Relaxed structures from a DFT study of these cases:
- a 2-atom Cu cluster on monolayer MoSe2
- a single Cu adatom on monolayer MoSe2
- a 3-atom Cu cluster on monolayer MoSe2
- a 4-atom Cu cluster on monolayer MoSe2
- a 5-atom Cu cluster on monolayer MoSe2
- a 6-atom Cu cluster on monolayer MoSe2

They can include metastable forms and reference structures, such as a clean host or a free molecule. Learned potentials proposed many of the starting structures, and made any amorphous part.

A slab (Cu5Mo16Se32, net moment 1 μB), relaxed in r2SCAN+rVV10:
53
Lattice="13.2152 0 0 6.6076 11.4447 0 0 0 21.8" pbc="T T F"
Se 8.253 0.95 2.006
Se 1.664 0.96 1.998
Se 4.953 0.954 2.012
Se 11.556 0.961 1.987
Se 3.305 3.819 2.012
Se 6.6 3.81 1.997
Se 9.914 3.805 1.987
Se 13.22 3.817 1.999
Se 4.938 6.666 1.992
Se 8.262 6.664 1.989
Se 11.575 6.684 1.998
Se 14.871 6.675 2.012
Se 6.598 9.545 1.989
Se 9.93 9.548 1.997
Se 13.214 9.535 2.012
Se 16.511 9.534 1.997
Mo 13.211 0.029 3.642
Mo 6.584 5.723 3.642
Mo 9.934 5.704 3.642
Mo 4.944 8.563 3.642
Mo 8.274 8.592 3.627
Mo 3.305 0.002 3.669
Mo 9.915 0 3.656
Mo 4.954 2.86 3.667
Mo 8.261 2.864 3.656
Mo 11.566 2.862 3.651
Mo 14.866 2.864 3.66
Mo 3.302 5.722 3.674
Mo 13.217 5.72 3.66
Mo 11.565 8.584 3.67
Mo 14.865 8.582 3.667
Mo 13.212 11.442 3.669
Se 1.645 0.959 5.321
Se 4.956 0.956 5.33
Se 8.263 0.956 5.315
Se 11.562 0.96 5.313
Se 3.301 3.809 5.327
Se 6.61 3.824 5.315
Se 9.916 3.81 5.313
Se 13.213 3.813 5.318
Se 8.277 6.657 5.259
Se 11.564 6.666 5.321
Se 14.86 6.676 5.327
Se 9.893 9.527 5.339
Se 13.217 9.537 5.331
Se 16.528 9.534 5.315
Se 6.6 9.561 5.259
Se 4.965 6.681 5.356
Cu 8.061 6.954 7.479
Cu 6.749 9.227 7.479
Cu 5.695 7.104 7.724
Cu 9.108 9.073 7.727
Cu 7.381 8.077 9.309

A slab (Cu5Mo16Se32, net moment 1 μB), relaxed in r2SCAN+rVV10:
53
Lattice="13.2152 0 0 6.6076 11.4447 0 0 0 21.8" pbc="T T F"
Se 1.657 0.955 1.999
Se 4.95 0.954 1.999
Se 8.246 0.95 1.996
Se 11.576 0.95 1.995
Se 3.304 3.814 2.005
Se 6.606 3.817 1.997
Se 9.911 3.828 1.997
Se 13.217 3.817 1.997
Se 4.956 6.674 2.002
Se 8.257 6.68 2.002
Se 11.565 6.68 2.002
Se 14.867 6.674 2.002
Se 6.609 9.534 1.999
Se 9.911 9.537 2.001
Se 13.214 9.534 1.999
Se 16.519 9.528 1.989
Mo 8.261 2.866 3.645
Mo 11.562 2.866 3.645
Mo 16.519 11.436 3.634
Mo 1.651 2.859 3.661
Mo 4.957 2.858 3.661
Mo 3.304 5.723 3.661
Mo 6.608 5.723 3.66
Mo 9.911 5.739 3.66
Mo 13.215 5.723 3.66
Mo 4.956 8.582 3.657
Mo 8.26 8.585 3.659
Mo 11.563 8.585 3.659
Mo 14.867 8.582 3.657
Mo 6.626 11.437 3.658
Mo 9.911 11.444 3.659
Mo 13.197 11.437 3.658
Se 8.245 0.946 5.297
Se 11.578 0.947 5.297
Se 1.657 0.953 5.323
Se 4.95 0.954 5.323
Se 3.304 3.815 5.318
Se 6.615 3.811 5.317
Se 9.912 3.826 5.316
Se 13.207 3.811 5.317
Se 4.955 6.676 5.319
Se 8.255 6.682 5.32
Se 11.568 6.683 5.32
Se 14.868 6.676 5.32
Se 6.608 9.534 5.32
Se 9.912 9.538 5.32
Se 13.214 9.533 5.32
Se 16.519 9.543 5.311
Cu 8.674 1.057 7.53
Cu 11.15 1.059 7.529
Cu 9.911 3.167 7.589
Cu 16.521 10.782 8.555
Cu 9.912 1.639 9.379

A slab (Cu5Mo16Se32, net moment 1 μB), relaxed in PBEsol:
53
Lattice="13.0708 0 0 6.5354 11.3196 0 0 0 21.5617" pbc="T T F"
Se 1.633 0.938 1.943
Se 3.269 3.773 1.948
Se 13.069 3.774 1.948
Se 14.705 6.598 1.946
Se 6.54 9.431 1.949
Se 9.798 9.431 1.949
Se 13.072 9.438 1.948
Se 16.337 9.438 1.948
Se 4.897 0.942 1.95
Se 11.441 0.942 1.95
Se 8.169 0.952 1.95
Se 6.534 3.772 1.961
Se 9.805 3.771 1.961
Se 4.904 6.602 1.96
Se 8.169 6.601 1.963
Se 11.435 6.602 1.96
Mo 6.534 0.004 3.613
Mo 9.804 0.004 3.613
Mo 1.634 2.823 3.607
Mo 4.891 2.822 3.617
Mo 8.169 2.835 3.619
Mo 11.447 2.822 3.617
Mo 6.537 5.655 3.623
Mo 9.801 5.654 3.622
Mo 13.081 5.656 3.614
Mo 16.328 5.656 3.614
Mo 8.169 8.492 3.621
Mo 11.435 8.504 3.611
Mo 14.705 8.487 3.611
Mo 17.974 8.504 3.611
Mo 6.541 11.317 3.613
Mo 9.797 11.317 3.612
Se 1.634 0.942 5.279
Se 4.895 0.934 5.279
Se 8.169 0.944 5.28
Se 11.443 0.934 5.279
Se 3.255 3.765 5.279
Se 6.528 3.759 5.296
Se 9.81 3.759 5.296
Se 13.084 3.765 5.279
Se 4.898 6.622 5.271
Se 8.169 6.625 5.324
Se 11.441 6.622 5.271
Se 14.705 6.606 5.282
Se 6.535 9.432 5.289
Se 9.803 9.433 5.289
Se 13.075 9.439 5.275
Se 16.335 9.439 5.275
Cu 5.994 6.578 7.352
Cu 10.349 6.576 7.354
Cu 6.968 4.44 7.491
Cu 9.372 4.44 7.491
Cu 8.171 6.334 8.158

A slab (Cu5Mo16Se32, net moment 1 μB), relaxed in rev-vdW-DF2:
53
Lattice="13.2148 0 0 6.6074 11.4444 0 0 0 21.7994" pbc="T T F"
Se 1.652 0.952 1.976
Se 4.952 0.952 1.981
Se 8.259 0.958 1.983
Se 11.566 0.952 1.981
Se 3.303 3.816 1.981
Se 6.605 3.811 1.986
Se 9.913 3.811 1.986
Se 13.215 3.816 1.981
Se 4.955 6.677 1.988
Se 8.259 6.674 1.987
Se 11.564 6.678 1.988
Se 14.867 6.673 1.982
Se 6.608 9.536 1.977
Se 9.91 9.535 1.977
Se 13.216 9.54 1.984
Se 16.517 9.54 1.984
Mo 6.605 0.003 3.656
Mo 9.914 0.003 3.656
Mo 1.652 2.856 3.651
Mo 4.945 2.853 3.655
Mo 8.259 2.866 3.655
Mo 11.573 2.853 3.655
Mo 6.606 5.716 3.656
Mo 9.912 5.716 3.656
Mo 13.223 5.719 3.656
Mo 16.51 5.719 3.656
Mo 8.259 8.59 3.655
Mo 11.56 8.596 3.656
Mo 14.867 8.58 3.658
Mo 18.174 8.596 3.656
Mo 6.612 11.442 3.652
Mo 9.907 11.442 3.651
Se 4.948 0.946 5.33
Se 11.57 0.946 5.33
Se 1.652 0.952 5.327
Se 8.259 0.955 5.329
Se 3.294 3.808 5.331
Se 6.602 3.801 5.341
Se 9.917 3.801 5.34
Se 13.225 3.808 5.331
Se 4.958 6.691 5.326
Se 8.259 6.694 5.346
Se 11.561 6.691 5.327
Se 14.867 6.676 5.337
Se 6.611 9.539 5.337
Se 9.908 9.54 5.337
Se 13.217 9.543 5.33
Se 16.516 9.543 5.33
Cu 6.04 6.637 7.494
Cu 10.48 6.634 7.495
Cu 7.036 4.472 7.598
Cu 9.481 4.472 7.598
Cu 8.26 6.386 8.295

A slab (Cu5Mo16Se32, net moment 1 μB), relaxed in PBEsol:
53
Lattice="13.0708 0 0 6.5354 11.3196 0 0 0 21.5617" pbc="T T F"
Se 11.43 0.948 1.94
Se 9.803 3.765 1.94
Se 13.075 3.776 1.949
Se 4.882 6.592 1.942
Se 6.527 9.441 1.95
Se 9.822 9.445 1.947
Se 1.648 0.945 1.951
Se 4.897 0.943 1.968
Se 8.164 0.94 1.958
Se 3.27 3.78 1.964
Se 6.53 3.769 1.952
Se 8.172 6.592 1.95
Se 11.446 6.613 1.951
Se 14.712 6.601 1.965
Se 13.069 9.43 1.967
Se 16.331 9.431 1.951
Mo 6.534 -0.001 3.627
Mo 9.806 0.002 3.616
Mo 13.067 0.028 3.604
Mo 4.901 2.832 3.625
Mo 8.173 2.832 3.616
Mo 11.437 2.83 3.608
Mo 14.703 2.831 3.616
Mo 9.826 5.643 3.605
Mo 3.271 5.661 3.635
Mo 6.507 5.661 3.604
Mo 13.071 5.658 3.616
Mo 4.888 8.465 3.604
Mo 8.19 8.502 3.592
Mo 11.433 8.491 3.63
Mo 14.706 8.488 3.625
Mo 9.802 11.316 3.632
Se 8.184 6.585 5.223
Se 6.527 9.455 5.223
Se 4.904 0.947 5.293
Se 8.172 0.945 5.283
Se 1.626 0.951 5.288
Se 11.435 0.951 5.28
Se 3.263 3.765 5.29
Se 6.537 3.783 5.282
Se 9.809 3.767 5.28
Se 13.068 3.771 5.279
Se 4.91 6.608 5.329
Se 11.44 6.594 5.287
Se 14.695 6.603 5.29
Se 9.786 9.422 5.314
Se 13.074 9.433 5.293
Se 16.348 9.43 5.282
Cu 7.968 6.859 7.44
Cu 6.655 9.132 7.44
Cu 5.605 7.01 7.688
Cu 9.01 8.976 7.687
Cu 7.284 7.979 9.275

A slab (Cu5Mo16Se32, net moment 1 μB), relaxed in rev-vdW-DF2:
53
Lattice="13.2148 0 0 6.6074 11.4444 0 0 0 21.7994" pbc="T T F"
Se 1.663 0.958 1.982
Se 4.954 0.954 1.996
Se 8.254 0.951 1.99
Se 11.557 0.959 1.973
Se 3.305 3.819 1.993
Se 6.602 3.81 1.983
Se 9.913 3.807 1.973
Se 13.218 3.817 1.983
Se 4.939 6.666 1.973
Se 8.262 6.665 1.979
Se 11.572 6.683 1.982
Se 14.871 6.675 1.994
Se 6.599 9.545 1.978
Se 9.928 9.547 1.976
Se 13.214 9.535 1.996
Se 16.512 9.534 1.983
Mo 13.211 0.027 3.647
Mo 6.581 5.723 3.644
Mo 9.933 5.705 3.647
Mo 4.944 8.56 3.644
Mo 8.278 8.594 3.63
Mo 3.303 -0.001 3.667
Mo 6.605 -0.001 3.667
Mo 9.915 0.002 3.657
Mo 4.954 2.862 3.665
Mo 8.263 2.864 3.657
Mo 11.563 2.861 3.651
Mo 14.866 2.863 3.657
Mo 3.304 5.722 3.671
Mo 13.216 5.721 3.658
Mo 11.562 8.583 3.667
Mo 14.866 8.582 3.665
Se 1.646 0.96 5.337
Se 4.956 0.956 5.343
Se 8.263 0.956 5.333
Se 11.561 0.961 5.332
Se 3.3 3.809 5.34
Se 6.609 3.823 5.33
Se 9.916 3.809 5.332
Se 13.212 3.813 5.331
Se 8.273 6.661 5.277
Se 11.566 6.668 5.337
Se 14.86 6.676 5.339
Se 13.217 9.537 5.343
Se 16.527 9.534 5.33
Se 6.601 9.556 5.277
Se 4.961 6.679 5.37
Se 9.896 9.528 5.354
Cu 8.065 6.934 7.537
Cu 6.733 9.24 7.537
Cu 5.663 7.085 7.805
Cu 9.123 9.082 7.82
Cu 7.363 8.066 9.396

A slab (Cu6Mo16Se32), relaxed in r2SCAN+rVV10:
54
Lattice="13.2152 0 0 6.6076 11.4447 0 0 0 21.8" pbc="T T F"
Se 1.652 0.953 2.007
Se 4.954 0.954 2.007
Se 8.26 0.952 1.993
Se 11.563 0.952 1.994
Se 3.304 3.814 2.007
Se 6.604 3.813 2.005
Se 9.912 3.813 1.994
Se 13.218 3.812 2.006
Se 4.954 6.678 1.994
Se 8.258 6.677 1.994
Se 11.565 6.677 1.994
Se 14.869 6.676 1.993
Se 6.605 9.538 1.995
Se 9.91 9.541 2.006
Se 13.216 9.539 1.993
Se 16.523 9.539 1.988
Mo 14.872 8.586 3.647
Mo 3.303 0.006 3.659
Mo 1.657 2.857 3.659
Mo 4.95 2.858 3.659
Mo 8.269 2.853 3.653
Mo 11.553 2.853 3.654
Mo 6.605 5.735 3.653
Mo 9.912 5.722 3.654
Mo 13.218 5.735 3.653
Mo 16.519 5.732 3.656
Mo 8.247 8.579 3.654
Mo 11.575 8.58 3.652
Mo 18.167 8.586 3.652
Mo 13.224 11.44 3.656
Mo 16.519 11.44 3.651
Mo 19.814 11.44 3.657
Se 1.633 0.943 5.344
Se 4.975 0.942 5.342
Se 8.268 0.949 5.316
Se 11.555 0.948 5.317
Se 3.303 3.837 5.342
Se 6.615 3.82 5.306
Se 9.91 3.817 5.315
Se 13.208 3.819 5.306
Se 4.956 6.686 5.317
Se 8.26 6.674 5.315
Se 11.562 6.676 5.314
Se 14.868 6.689 5.315
Se 6.599 9.533 5.317
Se 9.912 9.528 5.305
Se 13.226 9.531 5.315
Se 16.518 9.537 5.311
Cu 14.196 3.245 7.385
Cu 5.631 3.252 7.391
Cu 9.908 10.668 7.387
Cu 2.125 1.226 7.78
Cu 4.486 1.226 7.761
Cu 3.305 3.27 7.768

A slab (Cu6Mo16Se32), relaxed in r2SCAN+rVV10:
54
Lattice="13.2152 0 0 6.6076 11.4447 0 0 0 21.8" pbc="T T F"
Se 1.644 0.94 1.99
Se 4.959 0.93 1.983
Se 8.264 0.958 1.995
Se 11.563 0.962 2.001
Se 3.307 3.81 1.982
Se 6.629 3.83 1.992
Se 9.919 3.816 2.005
Se 13.206 3.825 1.993
Se 4.959 6.68 2.002
Se 8.253 6.677 2.017
Se 11.558 6.678 2.007
Se 14.863 6.677 1.988
Se 6.602 9.535 2.006
Se 9.904 9.536 2.009
Se 13.216 9.529 1.994
Se 16.52 9.541 1.994
Mo 4.985 2.841 3.618
Mo 14.851 2.848 3.63
Mo 16.514 5.731 3.641
Mo 14.872 8.585 3.647
Mo 13.226 11.434 3.648
Mo 3.299 0.008 3.655
Mo 9.912 0.002 3.654
Mo 13.204 -0.001 3.658
Mo 8.271 2.861 3.657
Mo 11.566 2.865 3.662
Mo 6.594 5.724 3.671
Mo 9.911 5.719 3.669
Mo 13.22 5.73 3.657
Mo 8.251 8.586 3.67
Mo 11.565 8.586 3.661
Mo 18.159 8.59 3.658
Se 8.265 0.949 5.314
Se 1.641 0.968 5.327
Se 4.968 0.954 5.308
Se 11.555 0.953 5.32
Se 3.316 3.789 5.281
Se 6.6 3.808 5.318
Se 9.916 3.813 5.326
Se 13.244 3.833 5.334
Se 4.928 6.677 5.346
Se 8.257 6.677 5.327
Se 11.565 6.68 5.322
Se 14.872 6.673 5.329
Se 6.597 9.54 5.322
Se 9.911 9.544 5.319
Se 13.224 9.532 5.314
Se 16.511 9.545 5.317
Cu 3.768 5.568 7.248
Cu 14.792 4.349 7.28
Cu 4.484 1.745 7.487
Cu 2.099 1.965 7.458
Cu 5.53 3.909 7.456
Cu 3.446 3.592 8.483

A slab (Cu6Mo16Se32), relaxed in r2SCAN+rVV10:
54
Lattice="13.2152 0 0 6.6076 11.4447 0 0 0 21.8" pbc="T T F"
Se 1.649 0.954 2.014
Se 4.957 0.954 2.013
Se 8.261 0.954 2
Se 11.563 0.953 2
Se 3.303 3.812 2.007
Se 6.613 3.809 1.998
Se 9.911 3.818 1.993
Se 13.21 3.809 1.999
Se 4.962 6.655 1.981
Se 8.261 6.684 1.998
Se 11.562 6.685 1.998
Se 14.86 6.656 1.982
Se 9.912 9.54 2.006
Se 16.519 9.534 1.984
Se 6.625 9.553 1.993
Se 13.199 9.553 1.992
Mo 9.912 0.006 3.65
Mo 4.981 8.562 3.62
Mo 14.843 8.562 3.621
Mo 6.619 0.008 3.666
Mo 13.203 0.008 3.667
Mo 4.961 2.864 3.664
Mo 8.269 2.865 3.654
Mo 11.554 2.865 3.654
Mo 14.862 2.864 3.665
Mo 6.618 5.716 3.651
Mo 9.911 5.726 3.651
Mo 13.205 5.717 3.652
Mo 16.518 5.731 3.65
Mo 8.265 8.587 3.661
Mo 11.559 8.587 3.661
Mo 9.911 11.442 3.67
Se 1.651 0.958 5.326
Se 4.957 0.958 5.325
Se 8.272 0.961 5.345
Se 11.549 0.961 5.347
Se 3.304 3.823 5.316
Se 6.617 3.815 5.316
Se 9.911 3.827 5.316
Se 13.205 3.815 5.317
Se 4.967 6.679 5.315
Se 8.266 6.673 5.315
Se 11.556 6.673 5.315
Se 14.855 6.68 5.317
Se 6.588 9.543 5.324
Se 9.912 9.535 5.328
Se 13.235 9.545 5.325
Se 16.52 9.489 5.276
Cu 16.545 11.257 7.093
Cu 14.522 9.823 7.37
Cu 18.544 9.8 7.38
Cu 4.501 7.537 7.488
Cu 15.322 7.548 7.488
Cu 16.527 9.318 8.464

A slab (Cu6Mo16Se32), relaxed in PBEsol:
54
Lattice="13.0708 0 0 6.5354 11.3196 0 0 0 21.5617" pbc="T T F"
Se 8.167 0.939 1.946
Se 11.44 0.94 1.946
Se 9.803 3.77 1.941
Se 4.896 6.603 1.946
Se 8.167 6.605 1.941
Se 11.44 6.605 1.941
Se 14.709 6.6 1.945
Se 6.533 9.437 1.946
Se 13.071 9.439 1.945
Se 16.341 9.434 1.938
Se 1.639 0.946 1.971
Se 4.897 0.946 1.971
Se 3.268 3.768 1.971
Se 6.525 3.767 1.961
Se 13.08 3.768 1.962
Se 9.803 9.444 1.962
Mo 3.267 0.007 3.632
Mo 1.64 2.826 3.632
Mo 4.895 2.826 3.633
Mo 8.18 2.821 3.608
Mo 11.426 2.821 3.609
Mo 6.533 5.673 3.608
Mo 9.803 5.66 3.605
Mo 13.073 5.673 3.609
Mo 16.338 5.667 3.62
Mo 8.157 8.485 3.609
Mo 11.45 8.485 3.608
Mo 14.709 8.492 3.603
Mo 17.968 8.492 3.608
Mo 13.077 11.316 3.62
Mo 16.339 11.314 3.607
Mo 19.6 11.316 3.619
Se 1.613 0.931 5.327
Se 4.923 0.931 5.326
Se 8.181 0.939 5.28
Se 11.426 0.938 5.28
Se 3.267 3.797 5.326
Se 6.553 3.783 5.266
Se 9.802 3.776 5.274
Se 13.054 3.783 5.266
Se 4.904 6.615 5.28
Se 8.171 6.601 5.274
Se 11.434 6.602 5.274
Se 14.704 6.618 5.279
Se 6.526 9.426 5.28
Se 9.803 9.413 5.266
Se 13.083 9.424 5.279
Se 16.336 9.432 5.272
Cu 5.584 3.226 7.333
Cu 14.024 3.22 7.329
Cu 9.799 10.533 7.331
Cu 2.09 1.206 7.741
Cu 4.448 1.206 7.728
Cu 3.269 3.248 7.732

A slab (Cu6Mo16Se32), relaxed in rev-vdW-DF2:
54
Lattice="13.2148 0 0 6.6074 11.4444 0 0 0 21.7994" pbc="T T F"
Se 1.651 0.953 1.992
Se 4.955 0.954 1.992
Se 8.257 0.955 1.977
Se 11.566 0.953 1.978
Se 3.303 3.814 1.992
Se 6.605 3.814 1.99
Se 9.91 3.815 1.981
Se 13.218 3.811 1.989
Se 4.955 6.672 1.977
Se 8.258 6.675 1.981
Se 11.562 6.676 1.981
Se 14.869 6.679 1.979
Se 6.609 9.541 1.977
Se 9.911 9.541 1.99
Se 13.218 9.537 1.979
Se 16.514 9.536 1.971
Mo 18.166 8.586 3.643
Mo 16.518 11.439 3.645
Mo 3.303 0.006 3.661
Mo 1.657 2.858 3.661
Mo 4.951 2.858 3.661
Mo 8.268 2.854 3.655
Mo 11.554 2.854 3.653
Mo 6.605 5.734 3.655
Mo 9.911 5.722 3.659
Mo 13.217 5.733 3.651
Mo 16.519 5.731 3.655
Mo 8.248 8.579 3.653
Mo 11.574 8.579 3.653
Mo 14.871 8.586 3.653
Mo 13.223 11.44 3.655
Mo 19.814 11.44 3.658
Se 8.27 0.945 5.33
Se 11.551 0.947 5.331
Se 6.613 3.818 5.322
Se 9.912 3.813 5.333
Se 13.209 3.819 5.321
Se 4.954 6.691 5.33
Se 8.259 6.677 5.333
Se 11.566 6.676 5.332
Se 14.867 6.684 5.331
Se 6.595 9.529 5.33
Se 9.911 9.53 5.321
Se 13.223 9.534 5.332
Se 16.523 9.539 5.323
Se 1.636 0.944 5.355
Se 4.972 0.944 5.353
Se 3.304 3.833 5.354
Cu 5.666 3.272 7.487
Cu 14.157 3.269 7.484
Cu 9.908 10.625 7.485
Cu 4.503 1.215 7.841
Cu 3.304 3.293 7.845
Cu 2.104 1.215 7.852

A slab (Cu6Mo16Se32), relaxed in PBEsol:
54
Lattice="13.0708 0 0 6.5354 11.3196 0 0 0 21.5617" pbc="T T F"
Se 9.802 3.776 1.945
Se 4.907 6.586 1.937
Se 8.171 6.611 1.948
Se 11.435 6.611 1.948
Se 14.699 6.586 1.937
Se 6.548 9.45 1.947
Se 13.059 9.449 1.946
Se 1.631 0.943 1.964
Se 4.904 0.944 1.963
Se 8.174 0.942 1.958
Se 11.434 0.94 1.958
Se 3.268 3.773 1.959
Se 6.541 3.766 1.951
Se 13.066 3.767 1.95
Se 9.803 9.437 1.955
Se 16.338 9.43 1.953
Mo 6.546 0.008 3.625
Mo 9.803 0.004 3.622
Mo 13.059 0.008 3.627
Mo 4.907 2.833 3.621
Mo 8.179 2.834 3.615
Mo 11.427 2.834 3.613
Mo 14.699 2.833 3.621
Mo 6.545 5.654 3.609
Mo 9.803 5.663 3.609
Mo 13.061 5.654 3.609
Mo 16.338 5.671 3.612
Mo 4.927 8.468 3.589
Mo 8.174 8.493 3.616
Mo 11.432 8.493 3.616
Mo 14.68 8.468 3.59
Mo 9.803 11.317 3.625
Se 1.636 0.949 5.288
Se 4.901 0.949 5.287
Se 8.176 0.951 5.317
Se 11.429 0.954 5.317
Se 3.268 3.78 5.279
Se 6.544 3.774 5.281
Se 9.804 3.786 5.282
Se 13.061 3.774 5.28
Se 4.915 6.604 5.284
Se 8.177 6.6 5.277
Se 11.43 6.6 5.277
Se 14.691 6.605 5.285
Se 6.522 9.439 5.288
Se 9.803 9.43 5.288
Se 13.085 9.441 5.288
Se 16.339 9.377 5.265
Cu 16.361 11.177 7.034
Cu 18.351 9.73 7.327
Cu 14.349 9.75 7.316
Cu 4.461 7.472 7.44
Cu 15.142 7.481 7.44
Cu 16.345 9.248 8.427

A slab (Cu6Mo16Se32), relaxed in rev-vdW-DF2:
54
Lattice="13.2148 0 0 6.6074 11.4444 0 0 0 21.7994" pbc="T T F"
Se 1.65 0.953 1.998
Se 4.957 0.953 1.996
Se 8.26 0.954 1.982
Se 11.562 0.953 1.983
Se 3.303 3.813 1.991
Se 6.612 3.809 1.982
Se 9.911 3.817 1.976
Se 13.21 3.809 1.982
Se 4.961 6.659 1.969
Se 8.261 6.685 1.98
Se 11.562 6.685 1.981
Se 14.861 6.66 1.97
Se 9.912 9.539 1.99
Se 13.202 9.549 1.979
Se 16.518 9.531 1.975
Se 6.621 9.55 1.979
Mo 9.911 5.725 3.648
Mo 4.978 8.565 3.629
Mo 14.845 8.565 3.63
Mo 6.619 0.007 3.664
Mo 9.911 0.006 3.65
Mo 13.203 0.007 3.667
Mo 4.961 2.864 3.663
Mo 8.268 2.865 3.652
Mo 11.554 2.865 3.652
Mo 14.861 2.864 3.663
Mo 6.618 5.716 3.65
Mo 13.204 5.716 3.651
Mo 16.518 5.729 3.652
Mo 8.264 8.586 3.66
Mo 11.559 8.586 3.66
Mo 9.911 11.441 3.669
Se 1.651 0.958 5.34
Se 4.957 0.959 5.339
Se 3.304 3.82 5.332
Se 6.616 3.814 5.331
Se 9.911 3.827 5.33
Se 13.205 3.814 5.332
Se 4.968 6.677 5.329
Se 8.267 6.671 5.329
Se 11.555 6.672 5.33
Se 14.855 6.678 5.33
Se 6.591 9.544 5.339
Se 9.912 9.535 5.342
Se 13.233 9.546 5.34
Se 16.519 9.499 5.302
Se 8.274 0.96 5.354
Se 11.546 0.961 5.356
Cu 16.545 11.271 7.225
Cu 14.503 9.82 7.464
Cu 18.563 9.797 7.473
Cu 4.518 7.504 7.569
Cu 15.305 7.515 7.569
Cu 16.528 9.292 8.566
